Relaxed surfaces of MgBi2O6 (I4/m)

Miller indices refer to the conventional cell with roughly a = 10.8 Å, c = 9.8 Å. A slab's termination, or an adsorbate's site, needn't be the most stable one. Unless it was free, the lattice is the bulk crystal's, which may come from another functional.

A (110) slab with Bi4 beyond the crystal's formula (Bi32Mg14O84), relaxed in r2SCAN:
130
Lattice="9.0771 0 0 -1.364 16.4342 0 0 0 26.9801" pbc="T T F"
Bi 4.784 1.156 7.198
Bi 6.679 11.934 7.242
Bi 2.673 3.854 7.311
Bi -0.593 8.949 7.284
O 3.344 15.61 7.531
O 4.821 12.577 7.849
O 2.835 1.802 7.862
O 0.805 4.295 7.916
O 8.114 7.068 7.883
O 6.675 9.924 7.883
Mg 4.568 14.434 8.434
O 5.256 7.167 8.629
O 3.557 9.841 8.597
O 1.818 12.461 8.55
O -0.164 15.534 8.608
O 8.728 1.718 8.716
O 6.977 4.417 8.659
O 7.742 12.65 8.843
O 3.859 4.408 8.928
O 2.19 7.107 8.893
O 0.42 9.756 8.898
O 6.085 15.443 8.919
O 5.69 1.687 8.98
Bi 1.721 14.68 9.27
Mg 1.5 1.015 9.424
Mg 5.361 9.114 9.415
Bi 8.764 3.67 9.528
Bi 7.011 6.363 9.477
Bi 3.518 11.749 9.457
Bi 2.087 8.923 9.929
Mg 0.321 11.704 9.865
Mg 5.512 3.517 9.996
Bi 3.803 6.271 9.954
Bi 7.695 14.529 9.989
Bi 7.323 0.836 10.069
O 3.793 13.703 10.176
O 5.282 10.967 10.331
O 3.037 0.17 10.443
O 1.399 2.837 10.438
O 7 8.268 10.383
O -0.391 5.543 10.492
O 0.358 13.655 10.658
O 5.556 5.468 10.779
O 3.856 8.191 10.821
O 2.092 10.844 10.763
O 7.324 2.769 10.858
O 7.65 16.422 10.937
O 8.145 10.913 11.288
O 4.578 16.374 11.331
O 4.282 2.752 11.415
O 2.532 5.466 11.411
O 0.8 8.158 11.385
O 6.411 13.652 11.355
Bi 6.292 11.653 12.035
Mg 4.522 14.377 12.01
Bi 4.087 0.72 12.099
Bi 2.44 3.49 12.146
Mg 0.691 6.204 12.102
Bi 8.044 8.931 12.075
O 6.279 9.731 12.901
O 4.532 12.444 12.87
O 2.391 1.587 13.027
O 0.686 4.293 12.994
O 8.007 7.015 12.961
O 2.795 15.225 12.952
O 4.918 1.21 14.028
O -0.294 9.419 14.019
O 7.027 12.142 13.986
O 5.322 14.847 13.953
O 3.182 3.99 14.11
O 1.434 6.703 14.079
Bi 5.273 12.944 14.834
Bi 1.421 4.781 14.945
Bi -0.33 7.503 14.905
Mg 7.022 10.23 14.878
Bi 3.626 15.714 14.881
Mg 3.191 2.057 14.97
O 3.135 0.061 15.649
O 1.303 2.782 15.625
O 6.913 8.277 15.595
O 5.181 10.968 15.569
O 3.431 13.682 15.566
O -0.432 5.521 15.692
O 0.064 0.013 16.043
O 0.389 13.665 16.122
O 5.622 5.59 16.217
O 3.857 8.243 16.159
O 2.157 10.966 16.201
O 7.355 2.779 16.322
O 8.104 10.891 16.488
O 6.314 13.597 16.542
O 4.676 16.264 16.537
O 2.431 5.467 16.649
O 0.713 8.167 16.597
O 3.92 2.731 16.804
Bi 0.39 15.598 16.911
Bi 0.018 1.906 16.991
Bi 3.911 10.163 17.026
Mg 2.201 12.917 16.984
Mg 7.392 4.731 17.115
Bi 5.626 7.512 17.051
Bi 4.196 4.685 17.524
Bi 0.702 10.071 17.503
Bi -1.051 12.764 17.452
Mg 2.352 7.321 17.565
Mg 6.213 15.42 17.556
Bi 5.992 1.754 17.71
O 2.023 14.747 18
O 1.628 0.991 18.061
O -0.029 3.784 18.137
O 7.293 6.678 18.082
O 5.523 9.327 18.087
O 3.854 12.026 18.053
O 0.736 12.018 18.321
O -1.015 14.716 18.264
O 7.877 0.9 18.372
O 5.896 3.973 18.43
O 4.156 6.593 18.383
O 2.457 9.267 18.351
Mg 3.145 2 18.546
O 2.892 3.857 19.131
O 1.038 6.51 19.097
O -0.401 9.366 19.097
O 6.908 12.139 19.064
O 4.878 14.632 19.118
O 4.369 0.824 19.449
Bi 1.034 4.5 19.738
Bi 8.306 7.485 19.696
Bi 5.04 12.58 19.669
Bi 2.929 15.278 19.782

A (110) slab with Bi4O6 beyond the crystal's formula (Bi16Mg6O42), relaxed in r2SCAN:
64
Lattice="9.0771 0 0 -3.8565 8.2171 0 0 0 26.9801" pbc="T T F"
Bi 4.608 0.745 7.287
Bi 6.504 3.729 7.287
O 6.392 1.706 7.935
O -0.748 4.283 7.933
O 1.025 7.075 7.933
O 0.397 1.656 8.619
O 2.177 4.384 8.612
O 3.891 7.154 8.619
O 3.514 1.565 8.844
O 5.296 4.371 8.844
O -2.105 7.104 8.84
Mg 7.682 0.887 9.459
Bi 0.414 3.586 9.483
Bi 2.15 6.319 9.483
Bi 1.856 0.704 9.887
Mg 3.659 3.442 9.864
Bi 5.372 6.238 9.887
O 6.051 0.001 10.431
O 7.79 2.739 10.431
O 0.505 5.446 10.503
O 1.881 2.634 10.722
O 3.635 5.395 10.722
O -3.75 8.149 10.793
O 4.891 2.66 11.277
O -2.432 5.397 11.32
O -0.698 8.125 11.32
Bi 4.965 0.688 12.083
Bi 6.708 3.43 12.083
Mg -0.623 6.162 12.062
O 6.685 1.52 12.977
O -0.656 4.257 12.996
O 1.088 7.003 12.996
O 4.133 1.214 13.984
O 5.877 3.96 13.984
O -1.464 6.697 14.003
Mg 5.843 2.055 14.918
Bi -1.487 4.787 14.897
Bi 0.256 7.53 14.897
O 5.919 0.092 15.66
O 7.652 2.82 15.66
O 0.33 5.558 15.703
O 8.971 0.068 16.187
O 1.586 2.822 16.258
O 3.34 5.583 16.258
O 4.716 2.771 16.477
O -2.57 5.478 16.549
O -0.83 8.216 16.549
Bi -0.151 1.979 17.094
Mg 1.562 4.775 17.116
Bi 3.365 7.513 17.094
Bi 3.07 1.898 17.497
Bi 4.807 4.631 17.497
Mg -2.461 7.331 17.521
O 7.325 1.113 18.14
O -0.076 3.846 18.136
O 1.707 6.652 18.136
O 1.33 1.063 18.361
O 3.044 3.833 18.368
O 4.823 6.562 18.361
O 4.195 1.142 19.047
O 5.969 3.934 19.047
O -1.172 6.511 19.045
Bi -1.284 4.488 19.693
Bi 0.612 7.473 19.693

A (110) slab with Bi2MgO2 beyond the crystal's formula (Bi16Mg8O44), relaxed in r2SCAN:
68
Lattice="9.0771 0 0 -3.8565 8.2171 0 0 0 28.9401" pbc="T T F"
O 4.317 3.025 7.394
Bi 4.387 1.047 8.057
Bi 6.137 3.8 8.057
O 6.279 1.778 8.799
O -0.835 4.306 9.03
O 0.967 7.143 9.03
Mg -0.605 6.151 9.509
O 0.366 1.602 9.634
O 3.926 7.205 9.634
O 2.16 4.395 9.657
O -2.18 7.152 9.788
O 3.419 1.598 9.862
O 5.227 4.443 9.862
Mg 7.519 0.99 10.242
Bi 0.392 3.534 10.464
Bi 2.188 6.361 10.464
Mg 3.642 3.453 10.825
Bi 1.832 0.751 10.935
Bi 5.319 6.239 10.935
O 0.311 5.569 11.309
O 6.103 0.028 11.447
O 7.788 2.681 11.447
O 1.817 2.681 11.775
O 3.566 5.433 11.775
O -3.652 8.087 11.895
O 4.877 2.669 12.271
O -2.416 5.383 12.283
O -0.679 8.117 12.283
Bi 4.981 0.689 13.063
Bi 6.714 3.415 13.063
Mg -0.624 6.163 13.058
O 6.682 1.522 13.988
O -0.656 4.254 13.974
O 1.091 7.003 13.974
O 4.129 1.214 14.966
O 5.876 3.963 14.966
O -1.461 6.695 14.952
Mg 5.844 2.054 15.882
Bi -1.493 4.802 15.877
Bi 0.239 7.528 15.877
O 5.9 0.1 16.658
O 7.637 2.834 16.658
O 0.344 5.549 16.669
O 8.872 0.13 17.045
O 1.655 2.784 17.165
O 3.404 5.536 17.165
O -2.567 5.536 17.493
O -0.882 8.189 17.493
O 4.91 2.648 17.632
Bi -0.099 1.978 18.005
Bi 3.388 7.466 18.005
Mg 1.579 4.764 18.115
Bi 3.033 1.856 18.476
Bi 4.829 4.683 18.476
Mg -2.298 7.227 18.699
O -0.006 3.774 19.078
O 1.801 6.619 19.078
O 7.4 1.065 19.153
O 1.295 1.013 19.306
O 3.061 3.822 19.284
O 4.854 6.615 19.306
Mg 5.825 2.066 19.431
O 4.253 1.074 19.91
O 6.056 3.911 19.91
O -1.058 6.439 20.141
Bi -0.916 4.417 20.883
Bi 0.833 7.17 20.883
O 0.904 5.193 21.546

A (110) slab with Bi2Mg beyond the crystal's formula (Bi32Mg16O90), relaxed in r2SCAN:
138
Lattice="9.0771 0 0 -1.364 16.4342 0 0 0 28.9704" pbc="T T F"
O 4.184 2.928 7.176
O 2.075 5.363 7.256
O -0.595 11.194 7.379
Bi -0.683 9.211 8.011
Bi 6.651 11.954 8.033
Bi 4.407 0.969 8.099
Bi 2.674 3.741 8.238
Mg 0.8 6.077 8.602
O 6.527 9.933 8.797
O 2.582 1.694 8.945
O 8.185 6.998 8.97
O 4.576 12.481 9.043
O 2.786 15.335 9.083
O 0.805 4.202 9.196
O 5.17 7.133 9.598
O 3.377 9.758 9.575
O 1.586 12.582 9.644
Mg 4.347 14.315 9.553
O 8.62 1.635 9.707
O 6.93 4.321 9.663
O 5.925 15.338 9.741
O -0.156 15.372 9.65
O 5.535 1.608 9.775
O 3.807 4.374 9.846
O 2.052 7.024 9.8
O 0.32 9.752 9.792
O 7.591 12.616 9.814
Mg 5.299 9.114 10.262
Mg 1.355 0.893 10.441
Bi 6.941 6.301 10.432
Bi 3.339 11.667 10.443
Bi 1.557 14.516 10.512
Bi 8.618 3.533 10.666
Mg 5.386 3.43 10.837
Bi 1.896 8.862 10.849
Mg 0.095 11.6 10.774
Bi 7.117 0.724 10.875
Bi 3.724 6.208 10.886
Bi 7.494 14.399 10.905
O 3.415 13.715 11.328
O 6.811 8.178 11.425
O 5.023 10.824 11.44
O 1.484 16.383 11.532
O 1.189 2.623 11.609
O 8.556 5.429 11.574
O 5.458 5.385 11.712
O 1.908 10.801 11.716
O 7.096 2.593 11.82
O 3.616 8.081 11.779
O 0.15 13.573 11.772
O 7.414 16.274 11.824
O 7.948 10.823 12.221
O 6.141 13.54 12.225
O 4.414 16.267 12.203
O 4.131 2.618 12.253
O 2.405 5.356 12.287
O 0.627 8.071 12.289
Bi 6.126 11.565 13.031
Bi 4.034 0.659 13.086
Bi 2.369 3.428 13.13
Mg 0.615 6.149 13.1
Bi 7.9 8.853 13.067
Mg 4.384 14.329 13.05
O 6.201 9.691 13.996
O 4.443 12.434 13.978
O 2.73 15.215 14.032
O 2.403 1.541 14.078
O 0.694 4.272 14.083
O 7.99 6.986 14.05
O 4.983 1.219 14.938
O -0.277 9.448 14.92
O 7.019 12.163 14.887
O 5.31 14.894 14.892
O 3.27 4.001 14.992
O 1.512 6.743 14.975
Bi 5.344 13.006 15.841
Mg 3.329 2.105 15.92
Bi 1.587 4.869 15.939
Bi -0.187 7.581 15.904
Mg 7.098 10.285 15.871
Bi 3.679 15.775 15.884
O 1.572 2.894 16.745
O -0.235 5.611 16.749
O 7.086 8.363 16.682
O 5.308 11.078 16.683
O 3.582 13.816 16.718
O 3.299 0.167 16.768
O 0.299 0.16 17.147
O 0.617 13.842 17.15
O 7.563 2.861 17.198
O 4.097 8.353 17.191
O 5.805 5.634 17.255
O 2.255 11.049 17.258
O 6.229 0.051 17.439
O -0.842 11.005 17.397
O 6.524 13.812 17.362
O 2.69 5.611 17.53
O 0.902 8.257 17.546
O 4.298 2.719 17.643
Bi 0.219 2.036 18.066
Bi 5.817 7.572 18.122
Bi 3.989 10.226 18.085
Mg 2.328 13.004 18.133
Bi 0.596 15.71 18.096
Mg 7.618 4.834 18.196
Bi -0.905 12.901 18.305
Bi 6.156 1.918 18.459
Bi 4.374 4.768 18.528
Bi 0.772 10.133 18.539
Mg 6.359 15.541 18.529
Mg 2.414 7.32 18.708
O 3.907 12.06 19.124
O 1.788 1.096 19.23
O 0.122 3.818 19.157
O 7.393 6.682 19.178
O 5.662 9.411 19.171
O 2.178 14.826 19.195
O 7.869 1.062 19.32
O 6.127 3.852 19.326
O 0.783 12.113 19.307
O -0.907 14.799 19.264
Mg 3.366 2.119 19.417
O 4.336 6.676 19.396
O 2.543 9.301 19.372
O 6.908 12.233 19.775
O 4.927 1.099 19.887
O 3.137 3.954 19.927
O -0.472 9.436 20
O 5.131 14.741 20.025
O 1.186 6.501 20.173
Mg 6.913 10.357 20.368
Bi 5.04 12.693 20.732
Bi 1.062 4.48 20.937
Bi 3.306 15.465 20.872
Bi 8.396 7.223 20.96
O 8.308 5.241 21.592
O 5.638 11.071 21.714
O 3.529 13.506 21.794

A (110) slab with Bi4 beyond the crystal's formula (Bi36Mg16O96), relaxed in r2SCAN:
148
Lattice="9.7352 0 0 0 15.3232 0 0 0 32.5863" pbc="T T F"
O 3.63 3.929 6.228
Bi 3.973 2.216 7.353
Bi 2.267 5.007 7.369
O 2.032 2.976 8.211
O 5.317 3.086 8.519
O 0.299 4.939 9.04
O 4.861 12.984 9.058
O 3.211 5.074 9.277
Bi 3.233 11.9 9.807
Bi 6.493 11.911 9.81
Bi 8.122 4.031 9.918
Bi 1.661 3.923 10.187
Mg 4.794 3.865 10.195
O 4.866 10.733 10.606
O 9.683 2.918 10.88
O 1.65 10.494 10.872
O 8.076 10.475 10.853
O 3.245 2.868 10.993
O 6.478 3.053 11.092
O 0.018 7.942 11.41
O 6.444 7.947 11.35
O 3.3 7.963 11.365
Mg 9.721 11.302 11.435
O 1.627 0.512 11.533
O 4.834 0.518 11.514
O 8.098 0.518 11.493
O 8.13 5.407 11.53
O 3.184 13.179 11.502
O 6.527 13.179 11.509
O 9.714 13.211 11.477
O 4.885 5.324 11.571
O 1.637 5.277 11.78
Mg 4.878 9.203 12.039
Bi 1.677 8.978 12.234
Bi 8.063 8.958 12.216
Bi 6.474 1.526 12.429
Mg 9.716 1.526 12.406
Bi 3.245 1.444 12.536
Mg 4.86 13.95 12.526
Mg 0.005 6.216 12.642
Bi 6.5 6.199 12.618
Bi 1.624 14.011 12.624
Bi 8.068 14.047 12.631
Bi 3.288 6.247 12.651
O 9.725 10.09 13.124
O 3.305 9.914 13.234
O 6.446 9.907 13.228
O 8.133 2.304 13.508
O 1.6 2.371 13.463
O 1.666 7.307 13.519
O 8.093 7.278 13.502
O 6.458 15.009 13.549
O 4.842 2.342 13.559
O 4.906 7.198 13.553
O 3.237 14.933 13.599
O 9.725 14.954 13.572
O 1.588 12.342 13.872
O 4.87 12.403 13.881
O 8.129 12.364 13.875
O 6.506 4.734 14.11
O 9.718 4.818 14.138
O 3.267 4.789 14.156
Bi 3.251 11.322 14.753
Bi 6.488 11.315 14.75
Mg 9.729 11.315 14.781
Bi 8.115 3.73 15.026
Bi 1.627 3.79 15.016
Mg 4.869 3.76 15.021
O 8.111 10.398 15.747
O 1.626 10.421 15.756
O 4.867 10.415 15.759
O 0.02 2.834 16.003
O 6.498 2.836 16.035
O 3.22 2.851 16.026
O 3.237 12.488 16.551
O 6.516 12.472 16.56
O 9.716 12.49 16.583
O 1.624 4.925 16.839
O 4.868 4.908 16.828
O 8.109 4.902 16.83
Bi 8.109 11.534 17.57
Bi 1.62 11.593 17.561
Mg 4.867 11.564 17.566
Mg 0.006 4.008 17.806
Bi 3.247 4.008 17.836
Bi 6.484 4.001 17.834
O 0.018 10.505 18.448
O 6.469 10.534 18.43
O 3.229 10.589 18.477
O 4.865 2.92 18.705
O 1.606 2.96 18.712
O 8.147 2.981 18.714
O 3.277 0.314 19.038
O 0.01 0.37 19.014
O 6.499 0.39 18.987
O 4.829 8.125 19.034
O 4.894 12.981 19.028
O 1.642 8.045 19.085
O 8.069 8.016 19.067
O 1.603 13.02 19.078
O 8.136 12.952 19.124
O 3.289 5.416 19.358
O 6.43 5.409 19.352
O 0.01 5.233 19.463
Bi 6.448 9.077 19.935
Mg 9.731 9.107 19.944
Bi 1.667 1.276 19.955
Bi 8.112 1.313 19.962
Bi 3.235 9.124 19.968
Mg 4.875 1.374 20.06
Bi 6.491 13.879 20.05
Mg 0.019 13.797 20.181
Bi 3.261 13.797 20.157
Bi 8.058 6.345 20.352
Bi 1.672 6.365 20.37
Mg 4.857 6.12 20.547
O 8.098 10.046 20.806
O 4.85 9.999 21.016
O 0.022 2.112 21.109
O 3.208 2.145 21.077
O 6.551 2.145 21.084
O 1.605 9.916 21.057
O 1.637 14.805 21.093
O 4.901 14.805 21.072
O 8.108 14.812 21.054
Mg 0.014 4.021 21.151
O 3.292 7.376 21.236
O 6.435 7.36 21.221
O 9.717 7.381 21.176
O 3.257 12.27 21.495
O 6.491 12.455 21.593
O 1.659 4.849 21.734
O 8.085 4.829 21.715
O 0.052 12.405 21.706
O 4.87 4.591 21.98
Bi 8.075 11.4 22.399
Mg 4.941 11.458 22.392
Bi 1.613 11.292 22.668
Bi 3.242 3.413 22.776
Bi 6.502 3.423 22.779
O 6.524 10.249 23.31
O 4.875 2.339 23.528
O 9.436 10.384 23.547
O 4.418 12.237 24.068
O 7.704 12.347 24.375
Bi 7.468 10.316 25.217
Bi 5.762 13.107 25.233
O 6.106 11.395 26.358

A (110) slab with Bi2MgO4 beyond the crystal's formula (Bi16Mg8O46), relaxed in r2SCAN:
70
Lattice="9.0771 0 0 -3.8565 8.2171 0 0 0 28.9704" pbc="T T F"
O 4.757 2.435 7.135
O -0.4 7.703 7.232
Bi 6.435 3.467 8.047
Bi 4.66 0.729 8.209
Mg -0.524 6.264 8.596
O 6.545 1.53 8.931
O -0.669 4.343 8.997
O 1.151 7.08 9.215
O 0.497 1.584 9.613
O 2.292 4.357 9.642
O 5.369 4.252 9.696
O -1.951 7.008 9.736
O 4.032 7.037 9.652
O 3.582 1.512 9.788
Mg 7.807 0.791 10.437
Bi 0.524 3.527 10.467
Bi 2.343 6.224 10.647
Mg 3.793 3.344 10.784
Bi 5.542 6.068 10.786
Bi 1.98 0.648 10.851
O -1.105 2.611 11.49
O 0.653 5.355 11.585
O 2.462 8.103 11.598
O 2.007 2.563 11.697
O -3.537 7.974 11.732
O 3.856 5.245 11.756
O 5.054 2.556 12.194
O -2.237 5.272 12.197
O -0.536 8.029 12.222
Bi 5.069 0.632 13.088
Bi 6.833 3.348 13.079
Mg -0.522 6.098 13.07
O 6.726 1.497 14.076
O -0.624 4.235 14.09
O 1.121 6.984 14.07
O 4.1 1.233 14.9
O 5.844 3.982 14.881
O -1.505 6.72 14.895
Mg 5.743 2.119 15.9
Bi -1.612 4.869 15.892
Bi 0.152 7.585 15.882
O 5.756 0.188 16.748
O 7.458 2.945 16.773
O 0.167 5.661 16.777
O 8.758 0.243 17.238
O 1.365 2.973 17.215
O 3.214 5.654 17.273
O 2.759 0.115 17.372
O 4.567 2.863 17.386
O 6.326 5.606 17.48
Bi 3.241 7.569 18.119
Bi -0.321 2.149 18.185
Mg 1.428 4.874 18.186
Bi 2.877 1.994 18.323
Bi 4.697 4.69 18.503
Mg -2.587 7.426 18.533
O 7.172 1.209 19.235
O 1.639 6.705 19.183
O 1.189 1.18 19.319
O 2.928 3.86 19.329
O -0.148 3.966 19.275
O 4.723 6.633 19.358
O 4.069 1.137 19.756
O 5.89 3.874 19.973
O -1.324 6.687 20.039
Mg 5.744 1.953 20.374
Bi 0.56 7.488 20.761
Bi -1.214 4.75 20.923
O 5.621 0.514 21.738
O 0.463 5.782 21.835

A (110) slab with O2 beyond the crystal's formula (Bi32Mg16O98), relaxed in r2SCAN:
146
Lattice="9.0771 0 0 -1.364 16.4342 0 0 0 35.3883" pbc="T T F"
O 4.565 4.02 9.825
O 3.44 3.533 10.044
O 1.43 6.911 10.346
O 4.705 1.028 10.39
O -0.492 9.44 10.357
O 6.863 12.108 10.363
O 5.317 14.902 10.374
Bi 1.601 4.997 11.308
Bi -0.08 7.817 11.395
Mg 7.226 10.429 11.45
Bi 5.581 13.126 11.451
Bi 3.826 15.869 11.456
Mg 3.388 1.95 11.633
O 1.656 2.847 12.184
O -0.195 5.775 12.157
O 3.704 13.868 12.226
O 7.127 8.437 12.265
O 5.406 11.158 12.305
O 3.35 0.078 12.38
O 7.725 2.974 12.788
O 5.923 5.704 12.786
O 4.179 8.454 12.82
O 0.386 0.182 12.853
O 4.59 2.885 12.92
O 2.823 5.65 12.887
O 2.442 11.194 12.87
O 0.721 13.899 12.896
O 6.364 0.17 12.981
O 1.072 8.41 13.004
O -0.678 11.12 12.98
O 6.688 13.89 13.013
Mg 7.714 4.921 13.642
Bi 0.394 2.139 13.664
Bi 5.909 7.617 13.713
Bi 4.171 10.352 13.756
Mg 2.472 13.102 13.752
Bi 0.71 15.798 13.834
Bi 6.231 2.034 14.01
Bi 4.425 4.748 13.962
Mg 2.667 7.469 13.988
Mg 6.566 15.707 14.05
Bi 0.95 10.231 14.055
Bi -0.788 12.948 14.051
O 0.261 4.01 14.664
O 7.547 6.707 14.714
O 1.987 1.255 14.791
O 5.786 9.447 14.798
O 4.055 12.219 14.766
O 2.353 14.903 14.809
O 7.948 1.221 14.893
O 6.156 3.936 14.882
O 4.404 6.638 14.881
O 2.668 9.393 14.935
O 0.906 12.113 14.989
O -0.808 14.845 14.982
O 4.922 1.202 15.414
O 3.16 3.924 15.402
O 1.421 6.665 15.405
O -0.358 9.388 15.442
O 6.978 12.12 15.433
O 5.299 14.905 15.43
Mg 3.173 2.016 16.273
Bi 1.398 4.722 16.275
Bi -0.363 7.446 16.275
Mg 6.966 10.191 16.269
Bi 5.245 12.957 16.305
Bi 3.55 15.716 16.313
O -0.274 5.571 17.244
O 3.27 0.167 17.285
O 1.516 2.876 17.277
O 7.065 8.313 17.267
O 5.33 11.094 17.288
O 3.616 13.849 17.298
O 4.131 2.646 18.144
O 2.341 5.341 18.111
O 0.586 8.05 18.103
O 7.953 10.802 18.091
O 6.24 13.558 18.101
O 4.505 16.339 18.121
Bi 4.219 0.771 19.114
Bi 2.458 3.495 19.114
Mg 0.684 6.201 19.115
Bi 8.02 8.935 19.075
Bi 6.325 11.694 19.083
Mg 4.604 14.46 19.119
O 2.85 15.264 19.946
O 2.435 1.552 19.984
O 0.697 4.293 19.986
O 8.012 7.015 19.974
O 6.271 9.746 19.958
O 4.592 12.531 19.955
O 3.3 9.806 20.407
O 1.586 12.539 20.399
O 8.53 1.579 20.508
O 6.778 4.281 20.506
O 4.986 6.996 20.496
O -0.175 15.258 20.453
O 1.87 6.962 20.597
O 0.14 9.749 20.579
O 7.515 12.432 20.623
O 5.784 15.204 20.591
O 5.387 1.511 20.675
O 3.596 4.207 20.724
Mg 5.004 8.944 21.338
Bi 3.281 11.703 21.337
Bi 1.543 14.42 21.333
Mg 1.19 0.748 21.401
Bi 8.509 3.469 21.427
Bi 6.702 6.183 21.379
Bi 1.782 8.853 21.555
Mg 0.02 11.549 21.636
Bi 7.399 14.3 21.633
Bi 7.025 0.6 21.675
Mg 5.22 3.296 21.747
Bi 3.463 6.078 21.725
O 6.569 8.047 22.407
O 4.882 10.761 22.375
O 3.171 13.531 22.408
O 1.42 16.241 22.385
O 1.034 2.568 22.501
O 8.344 5.332 22.468
O 3.471 8.035 22.535
O 1.772 10.752 22.492
O 0.051 13.457 22.519
O 7.01 2.513 22.602
O 5.209 5.243 22.6
O 7.39 16.197 22.568
O 0.507 8.14 23.008
O 6.164 13.493 23.084
O 4.443 16.214 23.123
O 4.052 2.442 23.231
O 2.201 5.37 23.205
O 7.866 10.783 23.163
Mg 0.469 6.267 23.755
Bi 7.743 8.782 23.933
Bi 5.988 11.525 23.937
Mg 4.344 14.222 23.939
Bi 3.936 0.4 23.993
Bi 2.256 3.22 24.08
O 2.427 1.306 25.042
O 8.229 7.189 24.998
O 6.253 9.749 25.014
O 4.707 12.544 25.025
O 2.985 15.212 25.031
O 0.416 4.684 25.345
O 8.369 4.197 25.563

A (110) slab with O2 beyond the crystal's formula (Bi32Mg16O98), relaxed in r2SCAN:
146
Lattice="9.0771 0 0 -1.364 16.4342 0 0 0 35.3883" pbc="T T F"
O 4.589 3.983 9.758
O 3.48 3.501 10.029
O 4.698 1.017 10.393
O 1.429 6.932 10.35
O -0.504 9.446 10.358
O 6.857 12.106 10.366
O 5.312 14.896 10.377
Bi 1.59 5.005 11.289
Bi -0.085 7.824 11.395
Mg 7.218 10.429 11.455
Bi 5.578 13.123 11.457
Bi 3.824 15.863 11.462
Mg 3.381 1.934 11.643
O 1.662 2.837 12.182
O -0.202 5.784 12.15
O 3.702 13.864 12.233
O 7.12 8.44 12.269
O 5.401 11.157 12.311
O 3.351 0.067 12.39
O 7.726 2.974 12.783
O 5.917 5.704 12.78
O 4.173 8.454 12.82
O 0.386 0.178 12.856
O 4.593 2.882 12.91
O 2.814 5.647 12.88
O 2.437 11.193 12.875
O 0.718 13.897 12.904
O 6.365 0.169 12.981
O 1.065 8.413 13.007
O -0.682 11.12 12.984
O 6.686 13.889 13.016
Mg 7.712 4.924 13.634
Bi 0.397 2.139 13.658
Bi 5.902 7.614 13.712
Bi 4.165 10.349 13.761
Mg 2.469 13.1 13.759
Bi 0.707 15.795 13.843
Bi 6.233 2.035 14.007
Bi 4.416 4.746 13.951
Mg 2.659 7.465 13.982
Bi 0.945 10.23 14.061
Bi -0.792 12.946 14.055
Mg 6.565 15.708 14.052
O 0.258 4.008 14.663
O 7.539 6.703 14.714
O 1.985 1.254 14.795
O 5.779 9.443 14.801
O 4.049 12.217 14.771
O 2.349 14.899 14.818
O 7.949 1.223 14.89
O 6.15 3.938 14.875
O 4.397 6.634 14.876
O 2.662 9.39 14.939
O 0.901 12.11 14.996
O -0.813 14.842 14.988
O 4.922 1.203 15.411
O 3.156 3.921 15.397
O 1.415 6.662 15.403
O -0.364 9.384 15.444
O 6.972 12.117 15.434
O 5.297 14.904 15.429
Mg 3.173 2.017 16.274
Bi 1.396 4.72 16.273
Bi -0.369 7.441 16.274
Mg 6.96 10.188 16.27
Bi 5.242 12.957 16.307
Bi 3.551 15.719 16.314
O -0.277 5.567 17.244
O 3.273 0.171 17.287
O 1.517 2.876 17.279
O 7.06 8.308 17.269
O 5.327 11.093 17.291
O 3.618 13.853 17.302
O 4.133 2.65 18.144
O 2.339 5.341 18.109
O 0.583 8.046 18.101
O 7.952 10.799 18.087
O 6.243 13.558 18.098
O 4.509 16.343 18.119
Bi 4.225 0.776 19.115
Bi 2.46 3.497 19.115
Mg 0.683 6.2 19.114
Bi 8.019 8.932 19.074
Bi 6.327 11.694 19.081
Mg 4.609 14.464 19.118
O 2.857 15.267 19.944
O 2.441 1.555 19.986
O 0.7 4.296 19.991
O 8.012 7.015 19.977
O 6.273 9.747 19.959
O 4.597 12.534 19.954
O 3.306 9.809 20.4
O 1.592 12.541 20.392
O -0.17 15.262 20.449
O 8.537 1.583 20.513
O 6.784 4.279 20.513
O 4.985 6.994 20.498
O 1.872 6.963 20.594
O 0.143 9.752 20.57
O 7.52 12.435 20.617
O 5.791 15.208 20.587
O 5.395 1.514 20.674
O 3.599 4.209 20.726
Mg 5.005 8.944 21.337
Bi 3.285 11.705 21.333
Bi 1.548 14.421 21.328
Mg 1.198 0.752 21.406
Bi 8.518 3.471 21.438
Bi 6.701 6.182 21.381
Bi 1.785 8.856 21.545
Mg 0.024 11.551 21.63
Bi 7.405 14.302 21.628
Bi 7.032 0.603 21.676
Bi 3.46 6.078 21.73
Mg 5.222 3.294 21.755
O 6.568 8.048 22.407
O 4.884 10.762 22.372
O 3.175 13.531 22.404
O 1.427 16.239 22.381
O 1.043 2.57 22.508
O 8.341 5.335 22.478
O 3.47 8.039 22.532
O 1.774 10.754 22.485
O 0.056 13.458 22.513
O 7.016 2.513 22.608
O 5.207 5.243 22.605
O 7.397 16.197 22.568
O 0.506 8.15 22.998
O 6.169 13.495 23.077
O 4.45 16.211 23.12
O 4.059 2.433 23.238
O 2.195 5.38 23.206
O 7.868 10.787 23.155
Mg 0.475 6.283 23.746
Bi 7.745 8.789 23.927
Bi 5.992 11.529 23.932
Mg 4.352 14.222 23.933
Bi 3.942 0.393 23.993
Bi 2.266 3.212 24.099
O 2.427 1.285 25.038
O 8.236 7.2 24.995
O 6.257 9.755 25.011
O 4.713 12.546 25.023
O 2.997 15.205 25.03
O 0.377 4.716 25.359
O 8.344 4.234 25.63
